Relaxed crystal structures

Ca4Co3C5 (P-1), relaxed in r2SCAN:
{"group": "P-1", "cell": {"a": 3.724, "b": 5.868, "c": 9.431, "alpha": 97.84, "beta": 99.41, "gamma": 108.14}, "sites": [["Ca", "2i", 0.3122, 0.1978, 0.4026], ["Ca", "2i", 0.442, 0.6788, 0.165], ["Co", "1a", 0, 0, 0], ["Co", "2i", 0.2533, 0.7559, 0.8389], ["C", "1d", 0.5, 0, 0], ["C", "2i", 0.0663, 0.7339, 0.3878], ["C", "2i", 0.0773, 0.4856, 0.6916]]}

CoC4N2H4Cl2 (Cmmm), relaxed in r2SCAN:
{"group": "Cmmm", "cell": {"a": 7.021, "b": 12.322, "c": 3.545}, "sites": [["Co", "2a", 0, 0, 0], ["C", "8p", 0.0985, 0.4075, 0], ["N", "4g", 0.3018, 0, 0], ["H", "8p", 0.1774, 0.3323, 0], ["Cl", "4j", 0, 0.1377, 0.5]]}

MnC6H2O4N2·2H2O (P-1), relaxed in r2SCAN:
{"group": "P-1", "cell": {"a": 5.037, "b": 6.565, "c": 7.294, "alpha": 102.8, "beta": 101.94, "gamma": 109.03}, "sites": [["Mn", "1a", 0, 0, 0], ["C", "2i", 0.1011, 0.8798, 0.3802], ["C", "2i", 0.1127, 0.8629, 0.5684], ["C", "2i", 0.2248, 0.7493, 0.2476], ["O", "2i", 0.1987, 0.7733, 0.0774], ["O", "2i", 0.3464, 0.6346, 0.3165], ["O", "2i", 0.4274, 0.2782, 0.1255], ["N", "2i", 0.0124, 0.9835, 0.6872], ["H", "2i", 0.2091, 0.7544, 0.623], ["H", "2i", 0.4295, 0.7061, 0.949], ["H", "2i", 0.4216, 0.4265, 0.1862]]}

Co(C6H6O2N4S)2(NO3)2 (P-1), relaxed in r2SCAN:
{"group": "P-1", "cell": {"a": 6.761, "b": 8.799, "c": 10.102, "alpha": 64.71, "beta": 76.08, "gamma": 82.46}, "sites": [["Co", "1a", 0, 0, 0], ["C", "2i", 0.0389, 0.3634, 0.7341], ["C", "2i", 0.162, 0.4968, 0.6627], ["C", "2i", 0.1674, 0.9931, 0.6795], ["C", "2i", 0.2654, 0.3115, 0.8695], ["C", "2i", 0.2661, 0.7787, 0.8616], ["C", "2i", 0.2851, 0.8967, 0.6141], ["O", "2i", 0.2615, 0.9192, 0.0939], ["O", "2i", 0.3127, 0.0793, 0.1981], ["O", "2i", 0.3278, 0.8077, 0.3167], ["O", "2i", 0.4059, 0.3539, 0.4322], ["O", "2i", 0.4156, 0.4818, 0.1565], ["N", "2i", 0.1055, 0.2491, 0.8614], ["N", "2i", 0.1561, 0.9185, 0.8325], ["N", "2i", 0.3011, 0.9372, 0.2049], ["N", "2i", 0.3065, 0.4633, 0.7497], ["N", "2i", 0.3495, 0.7598, 0.7317], ["H", "2i", 0.0942, 0.6594, 0.2949], ["H", "2i", 0.0921, 0.1122, 0.6263], ["H", "2i", 0.1668, 0.6082, 0.5602], ["H", "2i", 0.2941, 0.6906, 0.9692], ["H", "2i", 0.3295, 0.9081, 0.5003], ["H", "2i", 0.3532, 0.255, 0.9559], ["S", "2i", 0.4891, 0.5932, 0.7187]]}

Co(SCN)2 (C2/m), relaxed in r2SCAN:
{"group": "C2/m", "cell": {"a": 10.548, "b": 3.746, "c": 6.263, "beta": 105.35}, "sites": [["Co", "2a", 0, 0, 0], ["C", "4i", 0.2373, 0, 0.7939], ["N", "4i", 0.1362, 0, 0.8366], ["S", "4i", 0.382, 0, 0.7433]]}

Fe(SCN)2 (C2/m), relaxed in r2SCAN:
{"group": "C2/m", "cell": {"a": 10.572, "b": 3.75, "c": 6.337, "beta": 105.04}, "sites": [["Fe", "2a", 0, 0, 0], ["C", "4i", 0.2379, 0, 0.7917], ["N", "4i", 0.1368, 0, 0.8341], ["S", "4i", 0.3815, 0, 0.7375]]}

Mg(SCN)2 (C2/m), relaxed in r2SCAN:
{"group": "C2/m", "cell": {"a": 10.68, "b": 3.915, "c": 6.35, "beta": 104.02}, "sites": [["Mg", "2a", 0, 0, 0], ["C", "4i", 0.2421, 0, 0.7899], ["N", "4i", 0.1425, 0, 0.8349], ["S", "4i", 0.3822, 0, 0.7279]]}

Zn(SCN)2 (C2/m), relaxed in r2SCAN:
{"group": "C2/m", "cell": {"a": 10.465, "b": 3.876, "c": 6.27, "beta": 102.36}, "sites": [["Zn", "2a", 0, 0, 0], ["C", "4i", 0.242, 0, 0.792], ["N", "4i", 0.1401, 0, 0.8394], ["S", "4i", 0.3848, 0, 0.7273]]}

MgC4N2H4Cl2 (Cmmm), relaxed in r2SCAN:
{"group": "Cmmm", "cell": {"a": 7.25, "b": 12.264, "c": 3.602}, "sites": [["Mg", "2a", 0, 0, 0], ["C", "8p", 0.0956, 0.4071, 0], ["N", "4g", 0.3082, 0, 0], ["H", "8p", 0.172, 0.3315, 0], ["Cl", "4j", 0, 0.1411, 0.5]]}
